Relaxed structures: P63mc CdSe(11-20) on P21/m Zn3Mo2O9(001)

1 cell of CdSe(11-20) on 1 of Zn3Mo2O9(001), with [0001] along [010]; the film is strained by +3.0% and +0.6% in the plane and −1.8% along its normal. The learned potential PET-MAD placed the film on the substrate, for up to three pairs of terminations. DFT then relaxed up to 6 Å on each side of the interface, with the rest of the substrate held and the rest of the film rigid, and the same atoms of each slab alone.

The interface (22 Cd, 12 Mo, 54 O, 22 Se and 18 Zn atoms), relaxed in r2SCAN+rVV10:
128
Lattice="7.0909 0 0 0 7.7214 0 0 0 57.6" pbc="T T F"
O 1.774 5.267 6.532
O 5.31 1.805 6.594
O 5.32 4.227 8.036
Mo 5.317 2.444 8.151
Mo 1.773 5.644 8.17
O 0.24 6.542 8.576
O 3.308 6.542 8.577
Zn 5.317 5.953 8.746
O 3.802 1.856 8.974
O 6.835 1.854 8.967
O 1.773 4.128 9.108
Zn 1.772 2.271 9.212
Zn 3.556 0.105 10.278
Zn 7.076 0.112 10.277
O 5.318 7.033 10.342
O 1.774 0.823 10.471
O 5.316 3.938 11.539
O 0.345 6.164 11.847
O 3.201 6.163 11.845
Zn 5.317 5.869 11.906
O 3.889 1.473 12.032
O 6.748 1.477 12.027
Zn 1.773 1.754 12.171
O 1.773 3.695 12.305
Mo 5.318 2.427 12.461
Mo 1.773 5.428 12.598
O 5.318 5.999 13.832
O 1.773 1.165 13.988
O 5.318 2.796 14.18
O 1.773 5.683 14.336
Mo 5.318 6.253 15.569
Mo 1.773 1.534 15.706
O 5.318 0.266 15.863
Zn 5.318 2.194 16.037
O 0.34 2.492 16.147
O 3.205 2.492 16.147
O 3.886 5.502 16.312
O 6.75 5.502 16.312
Zn 1.773 5.821 16.272
O 1.773 0.023 16.615
O 5.318 3.13 17.747
Zn 0 3.894 17.793
Zn 3.545 3.894 17.793
O 1.773 4.658 17.839
O 5.318 0.044 18.971
Zn 5.318 1.967 19.314
O 0.341 2.286 19.275
O 3.205 2.286 19.275
O 3.886 5.296 19.44
O 6.751 5.296 19.44
Zn 1.773 5.594 19.549
O 1.773 7.522 19.723
Mo 5.318 6.254 19.88
Mo 1.773 1.534 20.017
O 5.318 2.105 21.25
O 1.773 4.992 21.407
O 5.318 6.623 21.598
O 1.773 1.789 21.755
Mo 5.318 2.359 22.988
Mo 1.773 5.361 23.125
O 5.317 4.09 23.275
Zn 5.312 6.016 23.465
O 3.203 6.327 23.543
O 0.335 6.304 23.576
O 3.891 1.614 23.743
O 6.752 1.617 23.729
Zn 1.774 1.919 23.72
O 1.791 3.849 24.015
O 5.315 6.951 25.177
Zn 3.536 7.706 25.194
Zn 7.08 7.708 25.193
O 1.762 0.73 25.278
O 5.294 3.909 26.412
O 3.211 6.037 26.573
O 0.285 6.071 26.741
O 6.73 1.367 26.819
O 1.728 3.507 26.81
Zn 5.289 5.831 26.814
O 3.837 1.369 26.872
Zn 1.723 1.589 27.068
Mo 5.294 2.343 27.227
Mo 1.774 5.206 27.232
O 5.3 2.636 28.938
O 1.898 5.275 28.962
Se 5.189 6.339 29.436
Se 1.658 1.243 29.584
Cd 4.213 0.972 30.153
Cd 0.584 6.633 30.207
Cd 4.211 5.014 31.578
Cd 0.666 2.616 31.691
Se 5.121 2.542 32.046
Se 1.584 5.074 32.067
Se 5.038 6.359 33.849
Se 1.507 1.237 33.889
Cd 4.154 1.129 34.08
Cd 0.583 6.481 34.087
Cd 0.676 2.528 36.078
Se 5.099 2.567 36.078
Se 1.554 5.056 36.079
Cd 4.223 5.094 36.078
Se 1.554 1.195 38.204
Cd 4.223 1.234 38.203
Cd 0.676 6.388 38.204
Se 5.099 6.428 38.204
Cd 0.676 2.528 40.329
Se 5.099 2.567 40.329
Se 1.554 5.056 40.329
Cd 4.223 5.094 40.329
Se 1.554 1.195 42.455
Cd 4.223 1.234 42.454
Cd 0.676 6.388 42.454
Se 5.099 6.428 42.454
Cd 0.676 2.528 44.58
Se 5.099 2.567 44.58
Se 1.554 5.056 44.58
Cd 4.223 5.094 44.579
Se 1.518 1.199 46.719
Cd 4.189 1.224 46.657
Cd 0.644 6.396 46.659
Se 5.065 6.422 46.719
Se 5.045 2.55 48.805
Se 1.503 5.065 48.804
Cd 0.639 2.524 48.889
Cd 4.189 5.093 48.888
Cd 3.864 0.804 50.375
Cd 0.317 6.813 50.373
Se 1.436 1.301 51.067
Se 4.982 6.314 51.068

The strained slab of P63mc CdSe(11-20) alone (22 Cd and 22 Se atoms), relaxed in r2SCAN+rVV10:
44
Lattice="7.0909 0 0 0 7.7214 0 0 0 34.56" pbc="T T F"
Se 1.445 1.307 6.543
Se 4.99 6.317 6.54
Cd 3.874 0.809 7.233
Cd 0.326 6.817 7.235
Cd 0.648 2.531 8.72
Cd 4.196 5.098 8.721
Se 5.054 2.556 8.805
Se 1.509 5.073 8.806
Se 1.527 1.205 10.892
Se 5.073 6.427 10.89
Cd 4.198 1.229 10.951
Cd 0.652 6.402 10.951
Cd 0.683 2.533 13.03
Se 5.106 2.573 13.03
Se 1.561 5.061 13.03
Cd 4.229 5.1 13.03
Se 1.561 1.201 15.156
Cd 4.229 1.24 15.155
Cd 0.683 6.394 15.155
Se 5.106 6.433 15.155
Cd 0.683 2.533 17.281
Se 5.106 2.573 17.281
Se 1.561 5.061 17.281
Cd 4.229 5.1 17.28
Se 1.561 1.201 19.406
Cd 4.229 1.24 19.406
Cd 0.683 6.394 19.406
Se 5.106 6.433 19.406
Cd 0.683 2.533 21.531
Se 5.106 2.573 21.531
Se 1.561 5.061 21.532
Cd 4.229 5.1 21.531
Cd 4.196 1.229 23.608
Cd 0.651 6.402 23.61
Se 1.525 1.205 23.671
Se 5.072 6.428 23.671
Cd 0.646 2.53 25.841
Se 5.052 2.555 25.756
Se 1.51 5.071 25.756
Cd 4.196 5.099 25.84
Cd 3.871 0.81 27.327
Cd 0.324 6.818 27.325
Se 1.443 1.307 28.019
Se 4.989 6.32 28.02

The interface (22 Cd, 12 Mo, 54 O, 22 Se and 18 Zn atoms), relaxed in r2SCAN+rVV10:
128
Lattice="7.0909 0 0 0 7.7214 0 0 0 57.6" pbc="T T F"
O 5.316 3.381 6.738
O 1.771 4.559 6.814
Zn 3.543 3.959 6.895
Zn 7.089 3.959 6.896
O 5.312 0.161 7.864
Zn 5.316 2.074 8.169
O 0.332 2.291 8.168
O 3.212 2.291 8.169
O 3.875 5.458 8.38
O 6.758 5.463 8.375
Zn 1.77 5.648 8.417
O 1.772 7.57 8.572
Mo 5.315 6.405 8.808
Mo 1.772 1.564 8.91
O 5.317 2.199 10.135
O 1.774 5.049 10.297
O 5.317 6.798 10.518
O 1.771 1.802 10.644
Mo 5.318 2.426 11.87
Mo 1.773 5.428 12.007
O 5.318 4.16 12.164
Zn 5.318 6.088 12.337
O 0.34 6.386 12.447
O 3.205 6.386 12.447
O 3.886 1.674 12.612
O 6.75 1.674 12.612
Zn 1.773 1.994 12.572
O 1.773 3.917 12.915
O 5.318 7.024 14.047
Zn 0 0.067 14.094
Zn 3.545 0.067 14.094
O 1.773 0.83 14.14
O 5.318 3.938 15.272
Zn 5.318 5.861 15.615
O 0.341 6.18 15.575
O 3.205 6.18 15.575
O 3.886 1.468 15.74
O 6.751 1.468 15.74
Zn 1.773 1.767 15.85
O 1.773 3.695 16.023
Mo 5.318 2.427 16.18
Mo 1.773 5.428 16.317
O 5.318 5.999 17.551
O 1.773 1.165 17.707
O 5.318 2.796 17.898
O 1.773 5.683 18.055
Mo 5.318 6.253 19.288
Mo 1.773 1.534 19.425
O 5.318 0.266 19.582
Zn 5.318 2.194 19.756
O 0.34 2.492 19.866
O 3.205 2.492 19.866
O 3.886 5.502 20.031
O 6.75 5.502 20.031
Zn 1.773 5.821 19.991
O 1.773 0.023 20.334
O 5.318 3.13 21.466
Zn 0 3.894 21.512
Zn 3.545 3.894 21.512
O 1.773 4.658 21.558
O 5.318 0.044 22.69
O 3.15 2.238 22.875
Zn 5.307 1.959 23.008
O 0.31 2.304 23.104
O 6.708 5.298 23.068
O 3.862 5.322 23.277
Zn 1.759 5.592 23.268
O 1.706 7.514 23.476
Mo 5.334 6.269 23.613
Mo 1.778 1.528 23.746
O 5.094 2.079 24.917
O 1.505 4.884 25.068
O 5.529 6.671 25.316
O 1.972 1.793 25.471
Mo 5.325 2.37 26.628
Mo 1.777 5.324 26.747
O 5.377 4.103 26.904
O 3.207 6.327 26.89
Zn 5.253 6.028 27.13
O 6.838 1.681 27.17
Zn 1.786 1.932 27.399
O 0.366 6.191 27.46
O 3.984 1.652 27.599
O 2.02 3.865 27.705
Se 5.035 6.362 29.564
Se 1.583 1.142 29.712
Cd 0.517 6.521 29.72
Cd 4.179 1.064 29.775
Se 1.516 5.046 31.646
Cd 0.652 2.562 31.691
Se 5.101 2.584 31.681
Cd 4.149 5.045 31.66
Se 5.065 6.428 33.743
Se 1.529 1.181 33.785
Cd 4.187 1.221 33.776
Cd 0.638 6.393 33.761
Cd 0.65 2.537 35.876
Se 5.073 2.576 35.876
Se 1.527 5.065 35.876
Cd 4.196 5.104 35.876
Se 1.527 1.204 38.002
Cd 4.196 1.243 38.001
Cd 0.65 6.397 38.002
Se 5.073 6.437 38.001
Cd 0.65 2.537 40.127
Se 5.073 2.576 40.127
Se 1.527 5.065 40.127
Cd 4.196 5.104 40.127
Se 1.527 1.204 42.252
Cd 4.196 1.243 42.252
Cd 0.65 6.397 42.252
Se 5.073 6.437 42.252
Cd 0.65 2.537 44.377
Se 5.073 2.576 44.377
Se 1.527 5.065 44.378
Cd 4.196 5.104 44.377
Se 1.492 1.208 46.517
Cd 4.163 1.233 46.454
Cd 0.618 6.405 46.457
Se 5.039 6.431 46.517
Se 5.018 2.559 48.602
Se 1.476 5.074 48.602
Cd 0.613 2.533 48.687
Cd 4.162 5.102 48.686
Cd 3.838 0.813 50.173
Cd 0.291 6.822 50.171
Se 1.409 1.31 50.865
Se 4.956 6.323 50.866

The interface (22 Cd, 12 Mo, 54 O, 22 Se and 18 Zn atoms), relaxed in r2SCAN+rVV10:
128
Lattice="7.0909 0 0 0 7.7214 0 0 0 57.6" pbc="T T F"
O 5.319 0.203 6.892
O 0.253 2.396 7.244
O 3.292 2.394 7.237
O 3.792 5.528 7.243
O 6.844 5.529 7.246
Zn 5.316 2.044 7.423
O 1.771 7.71 7.472
Zn 1.771 5.798 7.584
Mo 5.317 6.35 7.687
Mo 1.773 1.704 7.879
O 5.31 2.271 9.315
O 1.778 5.024 9.342
O 5.315 6.626 9.427
O 1.776 1.819 9.638
Mo 5.319 2.496 11.044
Mo 1.774 5.426 11.054
O 5.325 4.222 11.343
Zn 5.318 6.159 11.322
O 0.344 6.393 11.467
O 3.205 6.393 11.469
Zn 1.773 1.985 11.587
O 3.878 1.727 11.74
O 6.761 1.722 11.731
O 1.773 3.917 11.954
Zn 0 0.067 13.133
Zn 3.545 0.067 13.133
O 5.318 7.024 13.086
O 1.773 0.83 13.179
O 5.318 3.938 14.311
O 0.341 6.18 14.614
O 3.205 6.18 14.614
Zn 5.318 5.861 14.654
O 3.886 1.468 14.779
O 6.751 1.468 14.779
Zn 1.773 1.767 14.889
O 1.773 3.695 15.062
Mo 5.318 2.427 15.22
Mo 1.773 5.428 15.356
O 5.318 5.999 16.59
O 1.773 1.165 16.746
O 5.318 2.796 16.938
O 1.773 5.683 17.094
Mo 5.318 6.253 18.328
Mo 1.773 1.534 18.464
O 5.318 0.266 18.621
Zn 5.318 2.194 18.795
O 0.34 2.492 18.905
O 3.205 2.492 18.905
Zn 1.773 5.821 19.03
O 3.886 5.502 19.07
O 6.75 5.502 19.07
O 1.773 0.023 19.373
O 5.318 3.13 20.505
Zn 0 3.894 20.551
Zn 3.545 3.894 20.551
O 1.773 4.658 20.597
O 5.318 0.044 21.729
O 0.341 2.286 22.033
O 3.205 2.286 22.033
Zn 5.318 1.967 22.072
O 3.886 5.296 22.198
O 6.751 5.296 22.198
Zn 1.773 5.594 22.307
O 1.773 7.522 22.481
Mo 5.318 6.254 22.638
Mo 1.773 1.534 22.775
O 5.226 2.184 24.004
O 1.704 5.024 24.203
O 5.355 6.624 24.353
O 1.817 1.818 24.496
Mo 5.311 2.391 25.742
Mo 1.782 5.356 25.919
O 5.331 4.127 26.06
Zn 5.348 6.075 26.246
O 3.224 6.349 26.246
O 6.793 1.575 26.299
Zn 1.844 1.879 26.4
O 0.365 6.298 26.433
O 3.917 1.598 26.504
O 1.841 3.811 26.784
Zn 7.031 0.22 27.869
O 5.327 7.066 27.954
Zn 3.393 7.571 27.978
O 1.734 0.898 28.071
Se 6.138 3.011 29.197
Cd 1.653 2.997 29.398
Se 2.664 5.55 29.472
Cd 5.309 5.451 29.641
Cd 5.444 1.871 31.447
Se 2.771 1.756 31.459
Cd 1.901 6.956 31.546
Se 6.327 7.052 31.482
Cd 1.904 3.117 33.573
Se 6.329 3.182 33.581
Se 2.8 5.627 33.648
Cd 5.461 5.706 33.606
Se 2.789 1.816 35.713
Cd 5.457 1.855 35.712
Cd 1.911 7.01 35.712
Se 6.334 7.049 35.712
Cd 1.911 3.149 37.838
Se 6.334 3.188 37.837
Se 2.789 5.677 37.838
Cd 5.457 5.716 37.837
Se 2.789 1.816 39.963
Cd 5.457 1.855 39.963
Cd 1.911 7.01 39.963
Se 6.334 7.049 39.963
Cd 1.911 3.149 42.088
Se 6.334 3.188 42.088
Se 2.789 5.677 42.089
Cd 5.457 5.716 42.088
Se 2.789 1.816 44.214
Cd 5.457 1.855 44.213
Cd 1.911 7.01 44.214
Se 6.334 7.049 44.213
Cd 1.879 3.157 46.293
Cd 5.424 5.706 46.291
Se 6.3 3.183 46.353
Se 2.753 5.682 46.353
Se 2.738 1.826 48.438
Se 6.28 7.032 48.439
Cd 5.424 1.854 48.522
Cd 1.874 7.007 48.523
Cd 1.552 3.574 50.007
Cd 5.099 5.287 50.009
Se 6.217 3.075 50.702
Se 2.671 5.784 50.701
